Relaxed structures: amorphous SiO2/HfO2 with an oxide layer of 50% Ge and 50% Tb

Each slab has the added oxide between SiO2 below and HfO2 above. Learned potentials melted, quenched and relaxed it. DFT then relaxed only its middle, for up to 12 steps.

A slab (Ge4Hf24O110Si24Tb4), relaxed in r2SCAN:
166
Lattice="10.5 0 0 0 10.5 0 0 0 29" pbc="T T F"
O 3.78 10.468 5.085
O 1.109 0.936 5.164
O 6.567 9.819 5.344
O 9.047 0.356 5.374
O 8.426 7.992 5.502
Si 2.573 0.771 5.845
Si 8.095 9.594 5.876
Si 10.237 1.318 5.999
O 10.096 2.97 6.009
O 6.473 6.124 6.001
Si 5.128 10.182 6.009
O 3.135 2.263 6.183
O 8.878 5.301 6.248
Si 7.968 6.648 6.358
O 5.051 3.951 6.528
O 5.435 1.147 6.691
O 4.681 8.892 6.894
Si 4.541 2.48 6.979
Si 9.962 4.317 6.971
Si 5.628 5.337 7.151
O 0.673 5.413 7.25
O 2.347 10.496 7.28
O 8.275 9.634 7.489
O 10.433 0.871 7.553
O 2.32 7.533 7.669
O 4.578 6.407 7.759
O 7.896 7.128 7.927
Si 3.906 7.888 7.908
Si 0.96 6.769 8.144
O 10.276 7.886 8.132
O 6.603 4.826 8.35
Si 1.273 0.52 8.384
O 9.624 3.639 8.418
Si 8.754 8.41 8.441
O 4.354 2.448 8.586
O 1.881 1.857 9.109
O 3.983 8.61 9.329
O 7.198 2.766 9.59
O 0.9 10.023 9.583
Si 3.186 2.656 9.655
Si 8.789 3.187 9.712
O 1.158 6.195 9.7
O 2.93 4.253 9.782
Si 6.847 4.367 9.849
O 8.552 8.661 10.001
O 8.372 4.645 10.415
O 9.503 2.036 10.563
Si 1.766 5.008 10.635
O 5.76 4.929 10.906
Si 3.987 8.814 10.917
O 0.78 3.769 10.999
O 3.669 2.075 11.082
Si 1.11 10.064 11.199
O 5.341 9.594 11.255
O 2.608 9.511 11.452
Si 0.158 2.426 11.627
O 4.083 7.36 11.593
Si 8.808 8.832 11.588
O 1.026 1.076 11.804
O 10.392 9.179 11.841
O 2.233 5.504 12.107
O 7.865 10.041 12.088
O 5.933 1.302 12.298
O 8.334 7.482 12.379
Si 6.279 10.221 12.429
Si 4.495 1.992 12.462
Ge 5.721 4.889 12.639
Ge 3.215 6.69 12.94
O 10.046 2.922 13.034
O 4.836 3.464 13.054
O 3.568 1.22 13.564
O 7.234 5.077 13.574
O 4.698 5.927 13.654
Ge 8.256 6.624 13.907
O 5.926 9.618 13.859
O 2.376 7.682 14.021
O 7.813 1.751 14.346
Ge 9.457 2.245 14.501
O 9.794 6.563 14.644
O 0.102 1.058 15.133
Si 3.839 1.316 15.168
O 7.165 7.104 15.2
O 5.332 1.944 15.261
Tb 0.949 7.582 15.63
Si 6.85 1.673 15.662
O 2.878 2.506 15.777
O 9.742 3.435 15.823
Tb 5.929 5.277 15.801
Tb 5.815 8.84 15.841
O 3.74 10.446 16.036
O 4.753 6.926 16.265
O 7.088 0.273 16.431
Hf 0.97 2.407 16.403
O 7.188 2.96 16.589
O 2.112 6.189 16.563
O 1.473 3.944 17.662
O 7.199 5.312 17.726
O 9.995 8.293 17.741
O 2.138 8.63 17.68
O 9.837 1.707 17.846
Hf 3.424 6.889 17.776
O 7.299 8.36 17.808
O 1.954 1.393 17.905
Hf 8.653 3.492 17.896
O 4.449 4.829 17.87
Tb 8.687 10.162 17.885
O 9.736 5.175 18.011
O 4.69 8.754 17.964
O 4.555 1.567 18.09
Hf 3.344 10.275 18.202
Hf 3.302 3.175 18.337
Hf 8.545 6.817 18.362
O 7.149 3.183 19.286
Hf 0.747 4.897 19.411
Hf 5.912 5.078 19.413
O 1.887 6.6 19.352
Hf 0.826 8.426 19.371
O 7.105 10.44 19.381
Hf 0.644 1.459 19.529
Hf 5.939 1.55 19.546
Hf 6.016 8.562 19.462
O 4.657 6.777 19.746
O 1.903 10.195 19.691
O 7.17 6.766 19.832
O 9.894 10.256 19.829
O 2 3.2 19.904
O 9.857 3.272 19.853
O 9.88 6.855 19.938
O 4.663 3.343 19.959
O 4.608 10.277 19.955
O 0.515 1.525 21.566
O 5.768 1.525 21.571
O 0.518 5.021 21.564
O 5.767 5.027 21.572
O 0.517 8.522 21.566
O 5.771 8.522 21.57
O 3.243 1.528 21.768
O 8.488 1.526 21.759
O 3.241 5.029 21.766
O 8.49 5.029 21.759
O 3.24 8.53 21.768
O 8.492 8.526 21.76
Hf 9.605 3.277 22.046
Hf 9.607 6.777 22.047
Hf 9.605 10.278 22.047
Hf 4.357 3.279 22.056
Hf 4.354 6.78 22.058
Hf 4.356 10.278 22.059
Hf 1.769 1.527 23.152
Hf 7.022 1.525 23.154
Hf 1.768 5.025 23.152
Hf 7.024 5.027 23.153
Hf 1.767 8.526 23.153
Hf 7.024 8.524 23.154
O 0.475 3.277 23.52
O 5.729 3.279 23.529
O 0.475 6.777 23.521
O 5.728 6.782 23.528
O 0.476 10.277 23.521
O 5.73 10.276 23.528
O 2.917 3.277 23.58
O 8.169 3.277 23.572
O 2.914 6.777 23.581
O 8.172 6.775 23.576
O 2.916 10.278 23.583
O 8.171 10.276 23.575

A slab (Ge4Hf24O110Si24Tb4), relaxed in r2SCAN:
166
Lattice="10.5 0 0 0 10.5 0 0 0 29" pbc="T T F"
O 0.8 4.905 5.134
O 2.121 7.28 5.118
O 3.674 9.359 5.424
O 4.831 1.484 5.528
O 0.813 2.128 5.48
O 10.127 7.461 5.489
O 3.021 3.514 5.595
Si 0.868 6.426 5.702
O 6.137 9.443 5.759
Si 1.425 3.586 5.883
O 0.05 10.174 5.893
Si 4.831 10.38 6.002
Si 3.241 7.932 6.09
Si 4.372 2.923 6.284
O 5.405 4.219 6.268
O 4.287 6.705 6.275
Si 9.913 8.779 6.443
O 6.742 6.724 6.511
Si 0.687 0.964 6.63
O 8.355 8.876 6.673
Si 6.857 8.357 6.755
Si 5.452 5.758 6.882
O 1.055 6.288 7.321
O 2.126 0.716 7.372
O 1.073 3.748 7.458
O 2.691 8.242 7.608
O 4.603 10.493 7.595
O 4.023 2.496 7.827
O 10.264 1.556 7.853
O 0.096 8.623 7.905
Si 3.498 0.993 8.225
Si 1.317 7.613 8.211
O 6.269 8.581 8.241
O 5.309 5.519 8.488
Si 0.381 2.865 8.613
O 9.811 3.443 9.736
Si 6.543 8.063 9.695
O 3.386 0.717 9.787
O 1.507 2.631 9.81
O 8.037 7.296 9.799
O 1.507 7.378 9.787
Si 4.943 5.705 10.056
O 3.37 5.62 10.381
O 5.382 7.233 10.396
O 9.61 9.474 10.626
O 7.02 9.256 10.695
Si 0.316 2.841 10.936
Si 8.455 8.416 10.905
O 5.812 4.737 11.024
Si 2.297 6.677 11.027
O 10.368 1.368 11.35
Si 3.671 0.487 11.354
O 4.856 9.977 11.636
Si 9.748 0.032 11.866
O 1.194 5.95 11.906
O 3.099 7.66 12.022
O 3.976 1.912 12.101
O 2.405 10.341 12.163
O 0.52 3.572 12.319
O 8.212 0.478 12.404
O 7.457 3.201 12.373
O 8.238 8.002 12.438
Si 6.335 4.394 12.515
O 0.016 9.669 12.928
Si 0.744 4.973 13.126
Ge 2.955 8.989 13.147
Tb 6.297 9.378 13.056
Si 7.645 1.81 13.185
O 5.11 3.748 13.437
Si 4.679 2.161 13.528
O 6.716 5.656 13.46
O 6.119 1.27 13.556
O 9.821 5.547 13.607
Hf 8.526 6.936 14.146
O 4.386 9.099 14.155
O 1.833 4.761 14.284
O 8.58 1.902 14.468
O 1.839 8.716 14.505
Si 0.313 9.402 14.507
O 3.853 1.682 14.803
O 9.742 8.281 14.909
O 6.894 7.948 15.068
O 0.298 0.292 15.216
Hf 5.563 5.231 15.408
O 6.901 3.757 15.509
O 3.869 6.486 15.679
Ge 8.349 2.98 15.838
O 9.945 3.812 15.845
O 8.46 6.145 16.029
O 4.274 3.926 16.072
Hf 2.519 5.083 16.167
Tb 3.73 8.684 16.374
O 0.86 6.194 16.509
Ge 3.677 1.998 16.564
Ge 9.889 5.383 16.676
Tb 0.385 1.64 16.83
O 2.899 0.331 16.948
O 2.219 3.007 16.978
Hf 7.256 7.578 17.111
O 6.123 5.875 17.186
O 8.625 2.132 17.3
O 5.646 8.702 17.634
O 4.965 1.833 17.707
O 0.402 10.34 18.002
O 8.897 8.13 18.147
O 9.299 5.072 18.289
O 2.609 5.312 18.331
O 2.681 8.361 18.392
O 0.289 2.769 18.845
Hf 2.23 10.281 18.965
O 6.663 2.865 19.227
Hf 8.763 2.886 19.326
Hf 2.046 3.544 19.349
Tb 5.882 5.094 19.296
O 7.108 6.977 19.325
O 2.881 1.659 19.402
Hf 9.52 9.699 19.386
O 8.848 1.017 19.588
Hf 4.991 1.915 19.698
Hf 2.291 6.789 19.715
O 0.357 7.397 19.724
Hf 5.718 8.517 19.738
Hf 9.134 6.436 19.766
O 4.39 6.897 19.941
O 4.162 3.816 20.034
O 4.379 10.12 20.053
O 7.486 9.466 20.191
O 7.933 4.728 20.273
O 0.9 4.924 20.269
O 0.797 9.926 20.321
O 2.396 3.144 21.824
O 5.893 3.146 21.826
O 9.395 3.14 21.828
O 2.396 8.392 21.84
O 5.894 8.393 21.84
O 9.394 8.389 21.838
O 2.396 0.418 22.027
O 5.898 0.418 22.029
O 9.396 0.413 22.032
O 2.395 5.67 22.024
O 5.901 5.67 22.029
O 9.398 5.668 22.025
Hf 0.646 4.555 22.31
Hf 4.147 4.558 22.31
Hf 7.648 4.556 22.313
Hf 0.647 9.804 22.323
Hf 4.146 9.805 22.323
Hf 7.645 9.803 22.325
Hf 2.397 1.894 23.409
Hf 5.897 1.894 23.41
Hf 9.397 1.889 23.412
Hf 2.397 7.137 23.419
Hf 5.898 7.139 23.421
Hf 9.398 7.136 23.419
O 0.647 0.746 23.841
O 4.147 0.747 23.84
O 7.647 0.744 23.845
O 0.649 3.184 23.78
O 4.143 3.186 23.78
O 7.642 3.183 23.782
O 0.646 5.99 23.84
O 4.146 5.991 23.839
O 7.652 5.99 23.843
O 0.647 8.431 23.795
O 4.145 8.431 23.795
O 7.642 8.43 23.796

A slab (Ge4Hf24O110Si24Tb4), relaxed in r2SCAN:
166
Lattice="10.5 0 0 0 10.5 0 0 0 29" pbc="T T F"
O 8.537 1.519 5.156
O 7.627 9.33 5.192
O 7.318 6.586 5.258
O 8.149 4.062 5.431
O 9.685 7.836 5.388
O 0.241 3.421 5.499
O 1.026 5.926 5.662
Si 9.214 2.897 5.815
O 5.529 4.662 5.803
Si 8.112 7.9 5.822
Si 7.677 0.293 5.887
O 2.837 4.144 6.05
Si 7.079 5.138 5.992
Si 0.442 7.311 6.241
O 6.146 0.677 6.32
Si 1.261 4.443 6.3
O 1.574 8.473 6.507
Si 4.309 4.074 6.729
O 4.557 2.524 7.041
O 8.451 0.153 7.304
O 9.367 2.627 7.413
O 7.882 7.853 7.443
Si 5.653 1.527 7.639
O 7.405 5.312 7.584
O 10.353 6.924 7.691
O 3.285 7.091 7.804
O 0.984 4.418 7.92
Si 2.449 8.462 7.89
Si 8.473 1.536 8.173
O 7.002 2.208 8.243
O 4.376 4.827 8.163
O 3.362 9.729 8.238
Si 7.291 6.694 8.432
O 5.745 7.101 8.581
Si 4.351 6.326 8.739
O 5.081 0.798 8.977
O 1.418 8.455 9.136
Si 0.175 7.447 9.217
Si 0.652 4.525 9.451
Si 3.754 0.077 9.568
O 9.178 1.195 9.581
O 9.611 4.088 9.704
O 7.967 6.261 9.829
O 2.654 1.198 10.005
O 0.708 6.082 9.962
O 9.543 8.179 10.089
O 3.711 6.374 10.207
O 1.784 3.709 10.251
Si 8.582 4.975 10.594
O 3.948 9.579 10.825
Si 2.009 2.292 11.011
Si 9.571 1.156 11.148
O 7.354 4.056 11.059
O 0.502 1.89 11.464
Si 9.551 8.604 11.698
O 9.802 10.183 11.697
Si 3.534 6.125 11.771
O 8.288 1.751 11.945
O 9.487 5.369 11.895
O 4.495 4.883 12.141
O 3.056 2.571 12.249
O 0.455 7.884 12.212
Si 7.33 3.001 12.295
O 2.077 5.676 12.387
Si 4.284 9.123 12.361
Ge 0.405 6.199 12.509
O 5.769 2.643 12.587
O 3.994 7.465 12.567
O 8.351 8.164 12.621
O 5.769 9.477 12.734
Si 4.354 3.423 12.852
O 3.2 9.781 13.417
O 8.001 3.713 13.573
O 10.462 5.733 14.184
Tb 7.069 8.775 14.279
O 4.021 3.735 14.394
Ge 9.465 4.177 14.389
O 0.162 2.991 14.573
O 6.327 6.249 14.572
O 0.196 8.945 14.874
Ge 3.471 9.511 15.138
Tb 4.187 6.179 15.209
Tb 2.172 2.8 15.334
O 4.996 8.62 15.291
Si 7.37 5.975 15.745
O 8.527 4.788 15.755
O 2.916 0.512 15.92
O 2.686 7.992 15.857
O 8.238 10.428 15.9
O 8.139 7.414 15.954
O 2.35 4.977 16.078
Tb 0.627 6.989 16.084
Ge 9.91 9.854 16.072
O 6.699 5.54 17.147
O 10.375 0.523 17.329
O 10.133 8.595 17.383
O 1.778 2.667 17.534
O 4.278 6.158 17.5
O 7.028 2.733 17.559
O 4.177 2.765 17.728
O 9.748 5.995 17.672
O 9.501 2.868 17.799
O 4.497 9.896 17.791
Hf 8.289 1.164 17.866
Hf 2.982 4.488 18.015
Hf 8.284 7.787 18.031
Hf 3.461 8.062 17.971
Hf 3.014 0.901 18.117
Hf 8.233 4.435 18.148
O 1.835 6.75 18.216
O 6.204 7.981 18.272
O 2.052 9.445 18.377
O 7.962 9.681 18.585
Hf 0.425 2.687 19.222
Hf 5.623 2.706 19.164
Hf 5.771 6.135 19.215
Hf 0.231 9.861 19.156
O 6.8 1.07 19.345
O 7.795 6.367 19.265
Hf 5.873 9.775 19.279
O 1.561 4.422 19.409
Hf 0.325 6.098 19.366
O 1.558 1.029 19.527
O 6.772 4.287 19.552
O 4.313 0.98 19.734
O 9.53 1.036 19.696
O 4.298 4.566 19.656
O 9.879 7.978 19.749
O 9.59 4.415 19.796
O 4.308 7.884 19.782
O 0.286 2.706 21.417
O 5.533 2.711 21.396
O 0.284 6.211 21.42
O 5.531 6.215 21.399
O 0.285 9.713 21.418
O 5.531 9.722 21.395
O 3.004 2.713 21.6
O 8.258 2.708 21.604
O 3.002 6.215 21.597
O 8.259 6.211 21.607
O 3.002 9.714 21.598
O 8.258 9.71 21.602
Hf 4.121 0.964 21.879
Hf 9.376 0.959 21.899
Hf 4.12 4.464 21.88
Hf 9.373 4.459 21.902
Hf 4.119 7.966 21.878
Hf 9.374 7.962 21.901
Hf 1.54 2.71 22.999
Hf 6.781 2.709 22.985
Hf 1.54 6.212 22.999
Hf 6.781 6.212 22.986
Hf 1.54 9.712 23
Hf 6.782 9.713 22.984
O 5.489 7.971 23.349
O 0.245 0.963 23.376
O 2.689 0.961 23.416
O 5.489 0.968 23.356
O 7.931 0.958 23.418
O 0.243 4.461 23.376
O 2.688 4.463 23.414
O 5.488 4.466 23.353
O 7.927 4.459 23.417
O 0.245 7.963 23.376
O 2.689 7.962 23.416
O 7.929 7.962 23.419

A slab (Ge4Hf24O110Si24Tb4), relaxed in r2SCAN:
166
Lattice="10.5 0 0 0 10.5 0 0 0 29" pbc="T T F"
O 0.289 7.352 5.216
O 8.168 8.371 5.215
O 5.524 9.154 5.346
O 7.539 0.433 5.375
O 8.546 5.795 5.424
O 2.95 8.216 5.421
Si 9.219 7.242 5.749
O 7.878 3.098 5.75
Si 7.068 9.426 5.816
O 3.415 0.221 6.077
O 9.895 1.526 6.144
O 10.325 4.081 6.121
Si 1.636 7.568 6.143
Si 4.06 9.236 6.076
Si 8.732 4.411 6.243
Si 8.265 1.59 6.252
O 1.94 2.366 6.27
Si 0.412 2.685 6.686
O 2.099 6.208 6.916
Si 2.875 1.327 7.121
O 1.203 8.597 7.333
O 9.375 7.399 7.367
O 7.112 9.356 7.449
O 4.313 8.902 7.627
O 7.849 1.303 7.831
O 4.19 2.051 7.767
O 8.316 4.594 7.787
Si 10.303 8.498 8.13
O 9.588 9.929 8.08
O 1.874 0.763 8.311
O 0.317 2.795 8.315
O 5.764 4.244 8.316
O 3.12 4.274 8.341
Si 2.657 5.803 8.39
Si 8.041 10.284 8.416
Si 4.426 3.384 8.669
O 3.954 6.67 8.846
Si 7.261 4.362 8.961
Si 4.146 8.255 9.058
Si 0.964 1.811 9.388
O 1.501 5.621 9.543
O 2.804 8.861 9.646
O 0.202 8.303 9.704
O 7.342 5.722 9.812
O 7.763 3.111 9.887
O 5.381 8.594 10.011
O 7.57 10.085 9.955
O 4.628 2.892 10.186
O 10.072 1.552 10.316
O 1.792 2.904 10.308
O 10.018 4.191 10.569
Si 1.116 4.398 10.573
Si 1.527 8.666 10.577
Si 9.114 2.862 10.765
Si 6.658 9.071 10.848
Si 7.136 6.221 11.317
O 7.52 7.794 11.296
O 1.493 10.055 11.407
O 5.563 5.903 11.637
O 1.87 7.492 11.596
Si 4.572 2.423 11.738
O 3.499 1.215 11.865
O 1.481 4.833 12.098
O 6.187 9.806 12.232
O 8.624 2.774 12.346
O 6.001 2.11 12.356
O 8.142 5.518 12.368
Si 2.59 0.072 12.525
O 3.968 3.691 12.581
Ge 1.915 6.329 12.824
Ge 4.913 5.061 13.015
O 3.638 9.413 13.037
Ge 7.99 4.13 13.476
Si 5.198 9.264 13.528
Tb 7.333 0.939 13.586
O 3.52 6.058 13.623
O 1.644 0.589 13.704
O 5.697 7.792 13.855
O 9.371 0.158 13.981
O 6.301 4.719 14.057
O 1.208 6.965 14.269
O 9.533 4.547 14.416
Si 0.31 0.449 14.63
O 5.609 10.313 14.704
O 7.911 2.733 14.843
O 0.286 1.962 15.331
Ge 9.529 3.11 15.515
Hf 2.79 6.354 15.704
Tb 9.868 6.544 15.672
Tb 5.986 6.779 15.758
O 0.703 9.862 15.779
O 4.354 5.205 15.994
O 1.055 5.24 16.116
O 7.897 5.792 16.122
O 3.783 7.989 16.141
Tb 4.563 9.886 17.103
O 9.494 3.498 17.233
O 6.478 8.524 17.357
O 9.487 8.588 17.533
O 2.589 0.458 17.68
O 6.336 0.683 17.659
O 9.52 0.705 17.718
O 6.143 3.515 17.689
O 2.683 3.456 17.771
O 2.68 6.072 17.816
Hf 0.731 10.07 17.753
O 9.77 5.931 17.866
O 6.038 5.994 17.913
Hf 7.788 4.784 17.958
Hf 4.417 4.596 18.065
Hf 1.021 4.7 18.083
Hf 7.892 9.897 18.075
O 1.097 8.438 18.927
O 4.358 8.493 18.994
Hf 2.719 1.897 19.184
Hf 6.132 2.03 19.194
Hf 9.67 7.366 19.233
Hf 6.126 7.453 19.25
Hf 9.598 2.05 19.261
O 0.756 3.166 19.35
Hf 2.762 7.36 19.349
O 7.979 3.235 19.369
O 4.421 3.176 19.511
O 0.855 0.658 19.649
O 7.927 6.008 19.637
O 7.889 8.531 19.569
O 4.427 0.729 19.666
O 7.894 0.682 19.73
O 0.953 5.99 19.741
O 4.372 5.964 19.748
O 2.658 1.863 21.36
O 6.154 1.86 21.359
O 9.657 1.858 21.359
O 2.65 7.111 21.355
O 6.157 7.108 21.357
O 9.659 7.108 21.357
O 9.657 4.58 21.546
O 6.156 9.833 21.549
O 9.657 9.832 21.548
O 2.655 4.585 21.55
O 6.157 4.583 21.55
O 2.657 9.837 21.551
Hf 0.907 0.453 21.842
Hf 4.407 0.453 21.843
Hf 7.907 0.45 21.841
Hf 0.905 5.702 21.839
Hf 4.406 5.7 21.838
Hf 7.908 5.7 21.839
Hf 2.656 3.117 22.943
Hf 6.156 3.115 22.942
Hf 9.657 3.116 22.941
Hf 2.655 8.365 22.939
Hf 6.156 8.366 22.939
Hf 9.657 8.365 22.94
O 0.907 1.825 23.314
O 4.407 1.826 23.316
O 7.906 1.824 23.311
O 0.906 7.074 23.313
O 4.402 7.075 23.306
O 7.908 7.074 23.309
O 0.904 4.267 23.368
O 4.406 4.267 23.368
O 7.908 4.266 23.369
O 0.905 9.516 23.369
O 4.407 9.515 23.368
O 7.905 9.515 23.368

A slab (Ge4Hf24O110Si24Tb4), relaxed in r2SCAN:
166
Lattice="10.5 0 0 0 10.5 0 0 0 29" pbc="T T F"
O 8.62 4.161 5.071
O 0.747 5.16 5.229
O 5.714 4.137 5.264
O 2.702 7.331 5.357
O 5.277 7.773 5.543
O 3.892 2.138 5.691
Si 7.195 4.681 5.742
O 7.341 6.293 5.681
Si 10.064 4.243 5.891
Si 2.022 5.938 5.946
O 3.81 9.864 5.868
O 3.202 4.806 5.98
Si 4.367 3.67 6.114
Si 3.845 8.242 6.111
O 0.061 2.708 6.24
O 7.486 8.92 6.329
Si 6.628 7.547 6.397
O 9.301 0.423 6.51
Si 3.911 0.792 6.649
O 9.757 8.275 7.243
Si 8.727 9.537 7.161
O 7.202 4.192 7.28
O 9.688 4.899 7.342
O 1.394 6.51 7.329
Si 9.943 1.676 7.364
O 5.21 1.019 7.645
O 2.667 0.768 7.66
O 4.679 3.568 7.703
O 3.847 7.892 7.715
O 6.277 7.185 7.964
Si 0.535 7.675 8.049
Si 8.517 4.153 8.199
O 8.979 2.593 8.316
O 1.433 8.998 8.293
O 0.371 0.977 8.496
Si 5.148 2.332 8.632
O 8.257 10.079 8.611
Si 1.675 0.043 8.697
Si 4.896 7.31 8.822
O 6.551 2.569 9.434
O 0.009 6.956 9.392
O 8.212 5.016 9.47
O 4.708 5.931 9.666
O 4.083 2.343 9.873
O 4.851 8.552 9.854
O 2.161 0.259 10.225
Si 8.208 9.844 10.264
O 7.797 0.768 10.934
Si 7.164 2.217 10.9
Si 0.312 6.376 10.868
O 7.152 8.757 10.873
O 9.691 9.517 10.86
Si 8.148 4.922 11.054
O 1.286 5.152 11.107
Si 5.125 5.694 11.228
Si 5.543 8.632 11.324
Si 4.302 2.719 11.42
O 8.244 3.32 11.426
O 6.664 5.295 11.515
O 9.337 5.894 11.526
Si 1.803 0.935 11.661
O 4.263 4.344 11.729
O 0.911 7.666 11.672
O 0.806 2.146 11.768
O 5.821 2.224 11.9
O 5.084 7.146 11.961
Si 0.122 9.01 12.106
O 5.063 9.822 12.247
O 3.297 1.698 12.268
O 1.221 10.153 12.527
Tb 0.932 3.997 12.876
O 9.64 8.421 13.285
Tb 5.193 0.819 13.838
O 10.147 5.423 14.011
O 2.513 4.164 14.422
Ge 10.008 7.074 14.351
O 6.644 9.462 14.435
O 9.567 0.158 14.639
O 5.468 2.776 14.906
O 4.64 7.104 14.892
O 0.363 2.451 15.235
O 0.959 7.689 15.17
Tb 4.497 4.956 15.336
Ge 5.301 8.603 15.27
O 8.646 7.531 15.523
O 4.221 10.012 15.513
Si 0.023 0.936 15.696
Hf 8.245 9.699 15.763
O 6.742 5.244 15.878
Hf 1.658 3.703 16.175
O 1.229 0.051 16.397
O 6.934 0.481 16.496
Ge 7.411 6.653 16.532
O 2.863 2.253 16.574
O 2.673 5.663 16.636
Ge 1.371 6.825 16.619
O 6.439 8.204 16.714
Tb 6.366 2.723 16.842
O 0.096 5.587 16.785
O 9.488 0.806 16.988
Hf 3.22 0.426 17.24
O 4.808 4.128 17.548
O 4.942 1.21 17.895
O 1.239 8.034 17.931
O 8.275 3.486 18.049
O 8.594 9.149 17.972
O 0.825 3.543 18.105
O 8.184 6.404 18.092
O 4.398 9.21 18.218
Hf 6.234 10.168 18.225
Hf 9.706 4.839 18.431
Hf 0.007 10.272 18.413
O 1.881 0.713 18.851
O 5.655 6.27 19.27
O 7.133 0.912 19.4
Hf 4.695 4.553 19.424
O 9.97 1.249 19.61
O 3.099 6.272 19.622
Hf 8.46 7.843 19.567
Hf 1.261 2.468 19.725
O 10.075 6.405 19.717
Hf 4.575 7.836 19.709
Hf 8.174 2.444 19.791
Hf 1.455 7.338 19.857
O 6.547 8.765 19.971
O 10.106 8.964 20.093
O 2.922 3.59 20.16
O 6.44 3.689 20.174
O 9.955 3.724 20.218
O 2.799 8.798 20.284
O 1.207 2.468 21.845
O 4.705 2.473 21.842
O 8.214 2.468 21.845
O 1.21 7.717 21.852
O 4.709 7.722 21.85
O 8.218 7.717 21.853
O 1.208 4.996 22.046
O 4.71 5 22.038
O 8.21 4.997 22.042
O 1.206 10.245 22.048
O 4.707 10.247 22.042
O 8.21 10.244 22.047
Hf 2.959 3.885 22.326
Hf 6.459 3.886 22.325
Hf 9.96 3.883 22.33
Hf 2.956 9.134 22.335
Hf 6.457 9.134 22.334
Hf 9.959 9.132 22.339
Hf 1.207 1.223 23.433
Hf 4.706 1.223 23.427
Hf 8.208 1.22 23.431
Hf 1.21 6.468 23.437
Hf 4.711 6.47 23.432
Hf 8.212 6.467 23.436
O 2.956 2.518 23.801
O 6.456 2.517 23.797
O 9.957 2.516 23.806
O 2.958 7.766 23.809
O 6.461 7.765 23.806
O 9.963 7.764 23.815
O 2.958 0.077 23.857
O 6.455 0.077 23.855
O 9.956 0.075 23.861
O 2.963 5.323 23.854
O 6.46 5.323 23.853
O 9.959 5.322 23.858
